Relaxed structures from a DFT study of interstitial H in amorphous In-Ga oxide (In:Ga = 2:1)

They can include metastable forms and reference structures, such as a clean host or a free molecule. Learned potentials proposed many of the starting structures, and made any amorphous part.

A periodic cell (Ga24HIn48O108, charge -1), relaxed in r2SCAN:
181
Lattice="13.2038 0 0 0 13.2038 0 0 0 13.2038" pbc="T T T"
O 12.127 0.588 0.12
In 2.359 1.561 0.062
O 0.093 5.565 0.128
In 3.973 5.44 0.168
In 5.48 2.496 0.338
O 8.909 0.674 0.437
In 7.665 5.463 0.436
O 9.953 5.544 0.489
Ga 4.74 10.824 0.567
Ga 12.313 2.306 0.745
O 2.916 10.381 0.662
O 5.756 4.428 0.838
O 8.405 7.566 0.828
In 12.475 10.2 0.853
O 12.267 8.178 1.011
Ga 1.956 11.917 1.133
O 3.46 2.891 1.24
O 8.361 3.398 1.161
In 10.54 12.758 1.173
In 10.414 7.441 1.326
Ga 2.786 8.633 1.285
O 6.173 0.955 1.56
In 0.186 6.49 1.928
O 2.73 0.182 2.008
O 6.599 6.453 2.107
O 0.601 11.253 2.125
In 10.1 4.201 2.191
O 11.023 10.933 2.236
O 11.998 3.266 2.296
O 3.758 5.436 2.254
O 7.333 9.515 2.273
O 5.035 11.198 2.35
In 8.054 1.313 2.496
O 1.48 8.089 2.55
O 4.155 8.444 2.508
O 11.759 0.579 2.657
Ga 2.764 3.771 2.729
O 11.497 6.056 2.667
O 8.923 12.614 2.734
Ga 5.582 5.132 2.832
Ga 7.828 7.654 2.786
In 4.829 13.147 2.872
In 9.067 10.545 2.962
O 1.374 5.109 3.108
O 1.459 2.441 3.244
O 9.621 8.221 3.182
O 8.909 5.499 3.411
O 9.501 2.416 3.527
O 6.676 3.86 3.605
In 5.574 9.588 3.634
In 12.472 12.064 3.634
Ga 2.079 0.821 3.733
In 3.23 7.021 3.734
In 13.193 3.759 4.012
Ga 10.93 1.423 4.071
O 6.372 0.624 4.196
O 3.904 3.251 4.167
In 0.766 9.031 4.366
O 4.813 5.868 4.527
In 10.54 6.561 4.506
O 6.972 8.033 4.47
O 3.583 0.134 4.575
O 12.487 10.358 4.724
Ga 8.073 4.508 4.836
O 0.854 13.133 4.79
In 5.787 2.492 4.878
O 9.656 10.437 4.976
O 6.651 10.94 4.994
O 12.162 5.148 5.196
O 12.219 7.844 5.166
O 2.249 10.234 5.217
O 11.242 13.083 5.151
O 12.034 2.42 5.255
O 1.877 7.435 5.277
O 4.546 8.465 5.298
Ga 11.13 9.332 5.598
Ga 6.84 12.666 5.62
O 7.653 2.904 5.825
O 9.587 5.114 5.837
Ga 5.804 7.03 5.782
In 3.615 4.465 5.858
In 7.926 9.402 5.863
O 8.479 0.237 5.989
O 1.572 4.408 6.036
O 7.083 5.603 6.119
In 2.482 12.175 6.136
In 0.354 6.312 6.225
O 9.653 8.029 6.191
Ga 3.246 9.162 6.393
In 12.722 0.71 6.494
In 9.977 12.064 6.48
In 11.087 3.964 6.736
O 4.907 2.905 6.793
Ga 8.408 1.801 7.143
O 4.66 5.835 7.077
O 6.777 8.101 7.147
O 11.265 10.289 7.207
O 5.98 13.136 7.23
O 3.023 0.633 7.405
In 8.685 6.517 7.369
O 3.573 10.765 7.364
O 8.458 10.814 7.385
O 10.176 2.288 7.543
O 0.785 12.37 7.481
Ga 4.701 1.201 7.682
O 0.536 1.989 7.803
Ga 1.114 3.72 7.766
In 6.179 4.444 7.83
O 12.752 4.688 7.844
O 2.967 8.146 7.908
O 11.331 12.96 7.945
O 0.244 7.243 8.067
O 10.185 5.261 8.346
O 7.51 3.013 8.488
In 9.859 9.605 8.644
In 12.614 11.296 8.625
O 8.39 0.526 8.692
O 2.578 4.348 8.681
In 3.727 6.274 8.867
In 7.314 11.863 8.883
In 1.586 0.516 9.005
O 7.418 5.737 9.01
H 11.04 7.95 9.04
Ga 1.477 8.217 9.01
Ga 6.676 8.573 8.972
O 5.864 10.28 9.049
O 8.561 8.027 9.078
Ga 4.041 10.659 9.112
In 11.944 6.153 9.228
In 10.431 1.139 9.353
O 4.922 1.691 9.479
O 0.723 9.788 9.553
O 5.351 7.524 9.746
O 5.071 4.761 9.772
In 8.9 4.499 9.872
O 3.181 12.287 9.861
In 7.143 1.687 10.042
O 8.472 10.537 10.011
O 11.274 10.465 9.989
In 3.58 3.328 10.339
O 2.435 7.149 10.292
O 1.855 2.054 10.424
O 0.237 12.443 10.382
O 12.189 1.582 10.509
O 9.212 2.566 10.549
O 3.375 9.854 10.642
O 6.557 12.869 10.629
Ga 6.359 6.056 10.73
O 12.958 4.518 10.771
O 10.201 5.979 10.857
O 12.848 7.11 10.901
Ga 9.223 7.587 10.897
O 10.26 13.038 10.999
In 4.528 0.09 11.054
Ga 0.237 2.767 11.065
In 12.3 9.043 11.12
In 1.708 11.095 11.185
O 7.49 7.713 11.438
In 4.155 8.166 11.547
In 9.756 11.023 11.511
O 7.571 4.852 11.608
Ga 12.049 13.158 11.57
In 1.269 5.995 11.665
O 2.81 4.59 11.885
O 10.248 8.782 11.871
O 4.081 1.869 12.054
O 6.961 1.82 12.151
O 5.246 6.501 12.18
In 11.514 5.136 12.322
O 0.531 9.873 12.398
In 9.052 2.495 12.615
O 2 12.723 12.684
O 11.382 11.457 12.763
In 7.18 12.89 12.807
O 0.642 2.626 12.925
O 11.024 3.171 12.908
O 5.355 9.362 12.912
O 5.1 12.39 12.908
O 8.179 11.044 12.994
O 2.77 7.377 13.141
In 7.385 9.089 13.103

A periodic cell (Ga24HIn48O108, charge -1), relaxed in HSE06:
181
Lattice="13.2038 0 0 0 13.2038 0 0 0 13.2038" pbc="T T T"
O 12.091 0.596 0.069
In 2.373 1.585 0.088
O 0.044 5.666 0.056
In 3.958 5.44 0.19
In 7.611 5.807 0.23
O 8.907 0.586 0.3
In 5.523 2.558 0.345
O 9.827 5.556 0.522
Ga 4.76 10.835 0.573
Ga 12.287 2.297 0.684
O 2.939 10.4 0.684
O 5.814 4.503 0.83
In 12.443 10.196 0.814
O 8.538 7.79 0.974
O 12.274 8.199 1.103
Ga 1.945 11.931 1.098
In 10.537 12.757 1.119
O 3.463 2.966 1.216
O 8.341 3.164 1.197
Ga 2.824 8.655 1.312
In 10.469 7.392 1.465
O 6.107 1.043 1.625
In 0.263 6.497 1.888
O 2.711 0.199 1.982
O 0.557 11.286 2.047
In 10.005 4.088 2.134
O 6.712 6.521 2.092
O 11.938 3.211 2.24
O 10.955 10.931 2.172
O 3.799 5.48 2.278
O 5.059 11.233 2.349
In 8.056 1.356 2.406
O 7.378 9.606 2.384
O 4.199 8.501 2.531
O 11.747 0.519 2.636
O 11.602 5.979 2.62
O 1.528 8.082 2.564
Ga 2.783 3.776 2.741
O 8.924 12.702 2.7
Ga 5.656 5.191 2.776
Ga 7.875 7.756 2.852
In 4.816 13.168 2.893
O 1.35 5.034 3.019
In 9.048 10.682 2.999
O 1.483 2.419 3.268
O 9.02 5.353 3.449
O 9.676 8.064 3.375
O 9.492 2.363 3.555
O 6.688 3.937 3.637
In 12.454 12.014 3.609
Ga 2.034 0.77 3.719
In 5.58 9.649 3.671
In 3.307 7.085 3.762
In 13.144 3.703 3.902
Ga 10.907 1.357 4.049
O 3.925 3.262 4.165
O 6.295 0.634 4.263
In 0.733 8.953 4.401
O 3.514 0.041 4.549
O 4.858 5.904 4.529
In 10.65 6.421 4.453
O 6.959 8.078 4.508
O 12.404 10.231 4.563
O 0.814 13.079 4.769
In 5.823 2.538 4.859
Ga 8.113 4.529 4.873
O 9.608 10.431 4.973
O 6.606 10.973 5.045
O 11.238 13.03 5.131
O 12.025 2.375 5.215
O 12.22 5.063 5.18
O 1.842 7.359 5.219
O 12.142 7.778 5.26
O 4.515 8.477 5.315
O 2.155 10.181 5.308
Ga 11.072 9.305 5.595
Ga 6.814 12.7 5.663
O 7.671 2.947 5.843
In 3.654 4.489 5.823
Ga 5.817 7.046 5.796
O 9.635 5.215 5.898
In 7.881 9.452 5.906
O 8.47 0.249 6.005
O 1.644 4.442 6.097
O 7.122 5.641 6.144
In 2.467 12.148 6.146
In 0.372 6.255 6.232
Ga 3.234 9.162 6.445
In 12.727 0.704 6.458
O 9.589 8.248 6.549
In 9.975 12.076 6.49
In 11.095 3.953 6.732
O 4.918 2.911 6.776
Ga 8.404 1.807 7.149
O 4.677 5.825 7.087
O 6.731 8.133 7.163
O 11.277 10.345 7.152
O 5.981 13.158 7.276
O 3.036 0.604 7.407
In 8.701 6.537 7.425
O 3.567 10.756 7.394
O 8.441 10.872 7.384
O 10.163 2.313 7.544
O 0.782 12.377 7.47
Ga 4.695 1.219 7.689
O 0.565 1.98 7.759
Ga 1.133 3.713 7.773
In 6.197 4.439 7.797
O 12.746 4.654 7.84
O 2.925 8.099 7.911
O 11.345 12.995 7.914
O 0.231 7.212 8.04
O 10.181 5.244 8.387
O 7.481 2.995 8.479
In 9.832 9.531 8.552
In 12.605 11.297 8.588
O 8.392 0.539 8.703
O 2.527 4.38 8.768
In 3.718 6.268 8.859
In 7.329 11.872 8.892
In 1.584 0.516 8.982
O 7.419 5.701 9.007
Ga 1.433 8.167 9.042
Ga 6.633 8.598 8.958
H 10.966 7.892 9.061
O 5.855 10.301 9.066
Ga 4.04 10.684 9.145
In 11.944 6.131 9.216
O 8.467 8.025 9.218
In 10.432 1.145 9.33
O 4.891 1.713 9.489
O 0.748 9.796 9.518
O 5.051 4.75 9.747
O 5.393 7.517 9.8
In 8.906 4.489 9.887
O 11.265 10.412 9.893
O 3.188 12.296 9.883
In 7.119 1.69 10.023
O 8.483 10.525 9.976
O 2.476 7.142 10.308
O 1.843 2.058 10.396
In 3.56 3.331 10.356
O 0.241 12.439 10.352
O 12.18 1.593 10.495
O 9.199 2.554 10.538
O 6.523 12.88 10.594
Ga 6.306 5.952 10.684
O 12.965 7.174 10.744
O 3.396 9.861 10.676
O 12.926 4.52 10.791
O 10.222 5.964 10.89
Ga 9.252 7.58 10.931
O 10.298 12.995 10.911
Ga 0.233 2.767 11.047
In 4.508 0.122 11.076
In 12.315 9.056 11.057
In 1.702 11.092 11.163
In 9.795 11 11.439
Ga 12.052 13.149 11.526
O 7.534 4.764 11.577
In 1.249 5.954 11.595
In 4.172 8.16 11.573
O 7.618 7.471 11.761
O 10.301 8.795 11.825
O 2.806 4.602 11.9
O 6.921 1.801 12.126
O 4.082 1.895 12.079
O 5.25 6.46 12.172
In 11.457 5.128 12.368
O 0.509 9.883 12.364
In 9 2.465 12.585
O 11.389 11.458 12.716
O 2.025 12.742 12.659
In 7.192 12.857 12.703
O 0.638 2.615 12.909
O 10.963 3.188 12.912
O 5.409 9.367 12.936
O 8.207 11.044 12.923
O 5.14 12.382 12.89
In 7.44 9.148 13.138
O 2.832 7.403 13.175

A periodic cell (Ga24HIn48O108, charge -1), relaxed in r2SCAN:
181
Lattice="13.2038 0 0 0 13.2038 0 0 0 13.2038" pbc="T T T"
O 0.029 5.819 0.066
In 7.365 9.223 0.097
In 2.395 1.444 0.254
In 7.665 5.492 0.252
In 5.456 2.471 0.382
O 8.889 0.76 0.504
O 9.962 5.525 0.484
Ga 4.672 10.831 0.545
O 2.847 10.366 0.609
O 12.417 0.459 0.676
O 5.768 4.451 0.708
In 12.25 10.181 0.771
Ga 12.387 2.249 1.052
In 10.396 7.485 1.135
O 8.293 3.549 1.197
Ga 2.854 8.601 1.249
Ga 1.723 11.775 1.156
In 10.451 12.868 1.274
O 6.219 0.885 1.544
O 3.67 2.511 1.58
O 12.223 8.331 1.605
O 6.683 6.529 1.922
O 2.594 0.017 1.955
In 0.08 6.503 1.99
O 3.733 5.292 2.057
In 10.085 4.235 2.217
O 7.266 9.383 2.247
O 10.91 11.027 2.182
O 0.454 11.073 2.224
O 5.005 11.162 2.332
O 12.058 3.406 2.426
O 1.534 8.018 2.449
Ga 5.623 5.178 2.645
O 4.137 8.371 2.554
O 8.631 12.495 2.645
In 8.011 1.273 2.676
O 11.381 6.002 2.657
Ga 2.813 3.725 2.757
In 4.771 13.139 2.803
O 9.53 8.256 2.922
O 11.255 0.742 2.962
Ga 7.859 7.432 3.021
In 8.998 10.477 2.955
O 1.432 2.444 3.134
O 1.417 5.188 3.167
O 8.762 5.676 3.431
O 6.583 3.849 3.53
In 3.033 6.801 3.582
Ga 2.014 0.812 3.678
O 9.294 2.647 3.667
In 5.513 9.535 3.669
In 12.297 12.206 3.654
In 0.054 3.802 4.14
In 0.716 9.217 4.064
O 6.262 0.664 4.194
O 4.834 5.964 4.215
O 3.72 3.365 4.373
O 3.539 0.177 4.503
In 10.566 6.556 4.502
Ga 10.648 1.61 4.593
O 6.997 8.052 4.586
Ga 8.061 4.399 4.749
O 0.811 13.13 4.736
In 5.588 2.538 4.826
O 12.486 10.503 4.776
O 12.286 7.945 4.938
O 2.308 10.22 5.026
O 9.632 10.436 4.967
O 6.599 10.885 4.997
O 1.901 7.562 5.196
O 12.245 2.435 5.337
O 12.121 5.22 5.277
O 11.252 13.091 5.333
O 4.678 8.499 5.543
Ga 5.651 6.884 5.566
Ga 11.178 9.381 5.564
Ga 6.751 12.63 5.563
O 8.375 0.206 5.84
O 9.537 4.998 5.753
O 7.343 3.009 5.92
In 7.965 9.457 5.93
O 1.359 4.411 6.045
O 7.059 5.723 6.037
O 9.764 7.951 5.983
In 0.323 6.492 6.141
In 2.398 12.086 6.065
In 3.379 4.239 6.245
Ga 3.048 8.986 6.301
O 10.018 2.147 6.393
In 12.744 0.722 6.572
In 9.942 12.154 6.579
In 11.057 3.93 6.812
O 4.851 2.809 6.865
O 4.641 5.763 6.919
Ga 8.343 1.762 7.016
In 8.698 6.509 7.216
O 5.957 13.076 7.233
O 11.173 10.246 7.25
O 3.016 0.512 7.381
O 3.307 10.603 7.363
O 8.436 10.988 7.388
O 0.735 12.334 7.458
Ga 4.671 1.123 7.704
In 6.288 4.369 7.677
Ga 0.973 3.715 7.828
O 2.68 7.937 7.824
O 7.837 8.424 7.827
O 0.538 1.951 7.933
O 13.111 7.428 7.905
O 12.701 4.721 8.008
O 11.309 13.013 8.093
O 10.148 5.403 8.233
O 7.67 3.003 8.492
O 2.641 4.239 8.464
O 8.46 0.55 8.611
In 9.7 9.585 8.647
In 12.546 11.275 8.633
O 7.505 5.686 8.841
In 3.84 6.374 8.753
In 7.215 11.937 8.823
O 10.899 2.876 8.854
In 1.625 0.425 9.019
O 5.763 10.393 9.031
Ga 3.949 10.659 9.048
Ga 1.254 8.017 9.08
In 11.8 6.263 9.194
H 11.7 3.233 9.262
Ga 6.883 8.881 9.431
O 4.931 1.688 9.489
O 0.608 9.718 9.529
O 5.096 4.789 9.631
O 5.392 7.648 9.61
In 10.467 0.95 9.713
O 10.504 7.973 9.662
In 9.038 4.377 9.761
O 3.203 12.27 9.896
O 8.234 10.335 10.001
O 11.08 10.602 10.028
In 7.2 1.694 10.063
In 3.594 3.336 10.272
O 2.534 7.026 10.261
O 0.327 12.363 10.336
O 1.877 2.015 10.428
Ga 6.517 6.102 10.484
O 13.16 7.193 10.54
O 3.318 9.788 10.571
O 6.603 12.898 10.628
O 9.146 2.439 10.722
O 7.731 7.727 10.695
O 13.036 4.328 10.927
O 10.36 5.728 10.934
In 4.572 0.118 11.034
In 12.167 9.017 10.968
O 12.211 1.309 11.086
In 1.657 10.912 11.129
Ga 0.327 2.602 11.279
Ga 9.488 7.459 11.276
In 9.623 11.639 11.255
O 7.657 4.858 11.436
In 4.227 8.154 11.43
In 1.281 5.917 11.606
O 2.872 4.548 11.876
O 3.995 1.82 12.126
O 5.496 6.576 12.05
Ga 12.718 12.992 12.083
O 6.882 1.817 12.185
In 11.558 4.881 12.431
O 10.678 8.482 12.363
O 0.345 9.852 12.368
In 8.962 2.585 12.734
O 11.358 11.729 12.651
O 1.478 12.643 12.714
O 5.37 9.423 12.829
O 8.217 11.117 12.911
O 5.014 12.413 12.914
In 7.135 12.937 12.95
O 0.722 2.59 13.144
O 2.925 7.404 13.057
O 11.017 3.01 13.195
In 4.107 5.558 13.193
O 8.464 7.515 13.202

A periodic cell (Ga24HIn48O108, charge -1), relaxed in HSE06:
181
Lattice="13.2038 0 0 0 13.2038 0 0 0 13.2038" pbc="T T T"
O 0.055 5.807 0.056
In 7.377 9.252 0.111
In 7.665 5.517 0.233
In 2.4 1.464 0.269
In 5.458 2.474 0.407
O 8.888 0.766 0.546
O 10.009 5.566 0.481
O 12.364 0.489 0.644
O 2.858 10.385 0.633
Ga 4.682 10.843 0.553
O 5.755 4.458 0.704
In 12.28 10.188 0.77
Ga 12.365 2.273 0.995
O 8.316 3.641 1.139
In 10.387 7.508 1.1
Ga 1.729 11.798 1.145
Ga 2.849 8.62 1.272
In 10.455 12.85 1.272
O 12.221 8.312 1.53
O 6.213 0.9 1.588
O 3.658 2.54 1.582
O 6.7 6.53 1.919
O 2.599 0.035 1.951
In 0.072 6.508 1.968
O 3.729 5.305 2.058
O 10.904 11.003 2.149
In 10.07 4.258 2.208
O 0.442 11.117 2.188
O 7.276 9.394 2.251
O 5.012 11.171 2.342
O 12.015 3.368 2.413
O 1.516 8.025 2.46
Ga 5.622 5.199 2.636
O 4.112 8.405 2.594
O 8.614 12.427 2.623
In 8.01 1.17 2.737
O 11.405 5.99 2.683
Ga 2.816 3.733 2.782
In 4.771 13.132 2.83
O 9.534 8.25 2.89
O 11.255 0.659 2.975
Ga 7.867 7.435 3.018
In 9.031 10.44 2.957
O 1.448 2.447 3.178
O 1.401 5.177 3.156
O 8.774 5.683 3.443
O 9.302 2.567 3.601
O 6.58 3.894 3.554
In 3.027 6.798 3.572
Ga 2.001 0.797 3.684
In 5.533 9.539 3.668
In 12.307 12.175 3.665
In 0.023 3.789 4.111
In 0.733 9.161 4.138
O 6.24 0.668 4.231
O 4.837 6.007 4.195
O 3.743 3.395 4.394
O 3.519 0.145 4.5
In 10.582 6.534 4.513
Ga 10.66 1.586 4.566
O 7.004 8.065 4.579
O 12.464 10.447 4.724
O 0.811 13.104 4.741
In 5.606 2.566 4.832
Ga 8.023 4.465 4.778
O 12.291 7.918 4.975
O 9.621 10.413 4.97
O 6.578 10.886 5.025
O 2.276 10.206 5.095
O 1.908 7.531 5.189
O 12.247 2.408 5.311
O 12.122 5.187 5.291
O 11.257 13.069 5.348
Ga 5.641 6.893 5.564
O 4.701 8.517 5.57
Ga 11.164 9.36 5.571
Ga 6.735 12.626 5.599
O 8.361 0.204 5.847
O 9.53 5.009 5.758
O 7.346 3.033 5.925
In 7.957 9.467 5.933
O 7.053 5.747 6.05
O 9.764 7.933 5.97
O 1.359 4.413 6.061
In 0.341 6.455 6.119
In 2.395 12.089 6.09
In 3.37 4.22 6.278
Ga 3.089 9.013 6.34
O 10.008 2.151 6.355
In 12.735 0.711 6.574
In 9.937 12.163 6.587
In 11.03 3.916 6.808
O 4.857 2.804 6.869
O 4.63 5.755 6.917
Ga 8.345 1.773 7.013
In 8.704 6.518 7.227
O 11.176 10.239 7.246
O 5.952 13.078 7.26
O 3.026 0.502 7.402
O 3.342 10.628 7.386
O 8.441 10.998 7.387
O 0.731 12.332 7.465
Ga 4.673 1.13 7.726
In 6.277 4.378 7.694
Ga 0.956 3.696 7.824
O 2.694 7.951 7.828
O 7.846 8.436 7.816
O 0.549 1.926 7.911
O 13.156 7.336 7.904
O 12.653 4.641 8.04
O 11.299 13.001 8.096
O 10.131 5.387 8.235
O 7.646 3.008 8.501
O 2.624 4.217 8.458
O 8.45 0.569 8.603
In 9.713 9.595 8.644
In 12.543 11.277 8.636
O 10.846 2.834 8.849
O 7.496 5.692 8.832
In 3.86 6.407 8.751
In 7.235 11.948 8.835
In 1.629 0.423 9.022
Ga 1.254 8 9.074
O 5.783 10.412 9.055
Ga 3.972 10.687 9.074
H 11.662 3.198 9.208
In 11.796 6.241 9.176
Ga 6.897 8.897 9.422
O 4.924 1.712 9.507
O 0.599 9.697 9.514
O 5.078 4.81 9.612
O 5.394 7.673 9.616
O 10.503 7.957 9.614
In 10.446 0.928 9.733
In 9.018 4.378 9.764
O 3.228 12.285 9.92
O 8.257 10.346 9.985
O 11.096 10.58 10.025
In 7.204 1.7 10.073
In 3.583 3.354 10.254
O 2.527 7.024 10.252
O 0.348 12.351 10.323
O 1.884 2.025 10.412
Ga 6.514 6.128 10.477
O 13.144 7.176 10.531
O 3.32 9.799 10.58
O 6.6 12.924 10.616
O 9.117 2.457 10.74
O 7.739 7.736 10.673
O 13.051 4.327 10.937
O 10.357 5.722 10.915
In 12.171 9 10.962
In 4.583 0.14 11.054
O 12.237 1.296 11.061
In 1.644 10.898 11.11
Ga 9.495 7.453 11.227
In 9.653 11.652 11.243
Ga 0.333 2.598 11.267
O 7.649 4.903 11.424
In 4.23 8.173 11.446
In 1.276 5.901 11.581
O 2.886 4.566 11.861
O 5.471 6.582 12.033
Ga 12.72 12.994 12.082
O 3.997 1.812 12.158
O 6.877 1.807 12.21
O 10.664 8.463 12.314
O 0.344 9.849 12.349
In 11.566 4.913 12.413
O 11.379 11.717 12.645
O 1.461 12.659 12.714
In 8.969 2.571 12.752
O 5.386 9.437 12.843
O 8.215 11.134 12.875
O 5.052 12.411 12.914
In 7.149 12.948 12.957
O 0.726 2.578 13.133
O 11.021 3.039 13.135
O 2.956 7.432 13.078
In 4.103 5.567 13.192
O 8.448 7.538 13.201

A periodic cell (Ga24In48O108), relaxed in r2SCAN:
180
Lattice="13.2038 0 0 0 13.2038 0 0 0 13.2038" pbc="T T T"
In 7.598 5.568 0.051
O 13.193 5.713 0.074
In 7.233 12.79 0.084
In 2.4 1.462 0.178
In 7.17 8.982 0.216
In 5.493 2.417 0.37
O 9.725 5.31 0.546
O 12.374 0.509 0.641
O 2.793 10.378 0.617
Ga 4.623 10.809 0.564
O 5.915 4.398 0.702
In 12.226 10.152 0.744
Ga 12.441 2.312 0.96
Ga 1.674 11.806 1.138
In 10.438 12.921 1.143
In 10.279 7.329 1.184
Ga 2.788 8.59 1.227
O 12.115 8.194 1.269
O 8.605 2.717 1.383
O 3.649 2.569 1.479
O 6.169 0.895 1.626
O 2.595 0.029 1.927
O 6.734 6.553 1.865
O 3.811 5.276 2.024
In 0.047 6.49 1.956
O 10.806 11.059 2.078
O 8.414 12.621 2.115
O 0.351 11.14 2.154
In 10.058 4.09 2.265
O 7.182 9.375 2.303
O 12.055 3.344 2.411
O 1.436 8.043 2.433
O 4.964 11.14 2.353
Ga 5.686 5.174 2.626
O 11.334 5.967 2.608
O 4.057 8.369 2.554
Ga 2.83 3.724 2.712
In 8.914 10.522 2.812
In 4.754 13.113 2.836
In 7.961 1.374 2.882
O 9.479 8.256 2.876
O 10.964 0.679 2.989
O 1.447 2.445 3.105
O 1.445 5.181 3.095
Ga 7.85 7.384 3.1
O 6.639 3.808 3.491
O 8.757 5.655 3.459
Ga 1.989 0.796 3.634
In 3.017 6.774 3.567
In 12.195 12.219 3.616
In 5.446 9.518 3.699
O 9.291 2.78 3.919
In 0.077 3.793 4.126
O 6.255 0.678 4.24
O 4.873 5.985 4.162
In 0.712 9.16 4.162
O 3.74 3.382 4.334
O 3.503 0.16 4.504
In 10.579 6.544 4.508
O 6.973 8.054 4.613
Ga 10.633 1.631 4.693
O 12.43 10.483 4.662
O 0.773 13.116 4.673
In 5.587 2.575 4.832
Ga 8.133 4.354 4.783
O 9.557 10.515 4.822
O 12.239 7.95 4.954
O 6.554 10.929 4.989
O 2.285 10.205 5.072
O 12.129 5.215 5.22
O 1.876 7.508 5.202
O 12.257 2.432 5.316
O 11.27 13.099 5.365
O 4.654 8.486 5.532
Ga 11.098 9.447 5.489
Ga 5.64 6.867 5.566
Ga 6.759 12.646 5.615
O 8.388 0.271 5.789
O 9.551 5.045 5.812
O 7.339 3.027 5.948
O 9.718 8.04 5.905
In 7.966 9.521 5.873
O 1.358 4.329 5.994
O 7.055 5.722 6.029
In 2.442 12.093 6.067
In 3.363 4.215 6.23
In 0.28 6.469 6.213
Ga 3.062 8.997 6.334
In 12.847 0.738 6.496
O 10.067 2.14 6.517
In 9.945 12.309 6.704
O 4.844 2.811 6.857
In 11.057 4.018 6.904
O 4.618 5.753 6.886
Ga 8.348 1.789 7.06
In 8.671 6.588 7.184
O 11.147 10.365 7.179
O 8.43 11.043 7.342
O 6.024 13.126 7.282
O 3.05 0.529 7.387
O 3.375 10.626 7.363
O 0.786 12.355 7.432
Ga 4.703 1.145 7.743
In 6.299 4.348 7.657
Ga 0.955 3.729 7.817
O 2.699 7.965 7.844
O 7.839 8.496 7.811
O 12.816 4.929 7.88
O 13.117 7.564 7.917
O 0.504 1.975 7.957
O 11.42 13.131 8.098
O 10.192 5.692 8.223
O 2.635 4.248 8.447
O 7.603 2.913 8.501
O 8.667 0.495 8.604
In 9.72 9.671 8.601
In 12.566 11.35 8.617
In 3.801 6.34 8.724
O 7.529 5.658 8.785
In 7.269 11.94 8.841
O 10.8 3.317 8.897
In 1.667 0.452 9.018
Ga 1.269 8.075 9.094
O 5.794 10.39 9.059
Ga 3.975 10.668 9.066
In 11.859 6.326 9.225
In 10.65 1.369 9.406
Ga 6.856 8.868 9.402
O 4.928 1.703 9.516
O 0.617 9.79 9.517
O 5.093 4.799 9.606
O 5.372 7.608 9.607
In 9.136 4.421 9.711
O 10.569 8.109 9.658
O 3.251 12.275 9.926
O 8.296 10.38 10.028
O 11.047 10.785 9.986
In 7.269 1.663 10.126
In 3.603 3.324 10.259
O 2.527 7.018 10.258
O 0.374 12.407 10.317
O 1.86 2.046 10.421
Ga 6.506 6.072 10.394
O 13.17 7.273 10.591
O 7.713 7.74 10.641
O 3.316 9.769 10.56
O 6.648 12.906 10.554
O 9.19 2.401 10.687
O 13.036 4.411 10.89
In 12.184 9.128 10.911
O 12.167 1.326 11
O 10.352 5.904 11.004
In 4.674 0.083 11.06
In 1.686 10.943 11.136
Ga 0.267 2.658 11.174
Ga 9.481 7.621 11.206
O 7.651 4.82 11.313
In 4.185 8.099 11.413
In 1.276 5.931 11.636
In 9.636 10.99 11.637
O 2.908 4.561 11.854
Ga 12.716 13.02 12.019
O 4.041 1.786 12.105
O 5.583 6.561 12.085
O 10.46 8.98 12.201
O 6.973 1.695 12.287
In 11.491 4.886 12.395
O 0.375 9.85 12.354
O 9.232 0.078 12.648
O 11.457 11.696 12.593
In 9.117 2.213 12.688
O 1.46 12.684 12.699
O 5.225 9.312 12.91
O 5.125 12.336 12.921
O 0.726 2.597 13.04
O 8.068 10.823 13.046
O 11.067 2.993 13.081
O 2.893 7.348 13.057
O 8.543 7.503 13.099
In 4.158 5.51 13.184
